Ba2CPNIBr (Pm)

Ba2CPNIBr was derived from Ba2CN2Br2 (C2/m; itself a constructed crystal) by replacing 50% of the N by P in an ordered pattern, then making a 2 + 2 superlattice of Br and I (100) planes (on the ordered crystal's own axes).

We optimised the atoms and lattice with plane-wave r2SCAN in VASP, keeping the symmetry. We then ran evGW0@r2SCAN (VASP) on the result.

Computing times, on virtual CPUs of a shared Intel Xeon server
Method | k-points | One run
r2SCAN (VASP) | 5×3×3 | 5.9 min on 4 CPUs
HSE06 (VASP) | 3×2×2 | 4.4 min on 16 CPUs
evGW0@r2SCAN (VASP) | 2×2×1 | 21 min on 16 CPUs
One run is the wall time to compute the 14-atom cell from scratch, at fixed geometry with those k-points, plus any analysis of its bands, orbitals and charges, which differs between methods.

The evGW0@r2SCAN gap is rough, as its basis and k-mesh aren't fully converged. Spin-orbit coupling is left out of the properties listed below, though the crystal holds I. The formation energy's elemental references include the Br2 molecule, diamond-cubic C, the I2 molecule and orthorhombic P. Optical values are for the mean permittivity over polarisations, from direct transitions, broadened by 0.1 eV or more, and lack excitons, local fields and phonons. They have a k-mesh of their own (8×4×4), which can leave them a few per cent off. For evGW0@r2SCAN they come from the transitions of r2SCAN, all moved by the difference between the direct gaps, which can jump by a few tenths of an eV where that gap changes its k-point or its bands. The onset of absorption is not the band gap. In tests on known crystals, it was typically 23% too low in PBEsol and 8% too low in r2SCAN.

Property | r2SCAN | evGW0@r2SCAN
Band gap (eV) | 3.09 | 4.65
Formation energy (eV/atom) | −1.443 | n/a
Volume per atom (Å³) | 32.74 | n/a
Onset of strong absorption (10 per μm), in eV | 3.18 | 4.82

In r2SCAN the gap is indirect; the conduction edge is mainly Ba d and C p. LDA in the program GPAW disagrees on the volume per atom, giving 30.12 Å³. The hybrid DD-RSH-CAM in the program VASP has no result, as it needs a permittivity, and no sound one was reached.

data_Ba2CPNIBr
_symmetry_space_group_name_H-M 'Pm'
_symmetry_Int_Tables_number 6
_cell_length_a 8.45
_cell_length_b 5.098
_cell_length_c 10.733
_cell_angle_alpha 90
_cell_angle_beta 97.63
_cell_angle_gamma 90
loop_
_atom_site_label
_atom_site_fract_x
_atom_site_fract_y
_atom_site_fract_z
C1 0.9973 0 0.0244
C2 0.974 0.5 0.5324
P1 0.0652 0.5 0.4035
P2 0.0639 0 0.8851
N1 0.9513 0 0.1266
N2 0.9126 0.5 0.6279
I1 0.3502 0.5 0.1191
Br1 0.3595 0 0.6282
I2 0.6605 0 0.3563
Br2 0.6385 0.5 0.8541
Ba1 0.7921 0.5 0.1588
Ba2 0.7572 0 0.6813
Ba3 0.2406 0 0.3167
Ba4 0.237 0.5 0.7857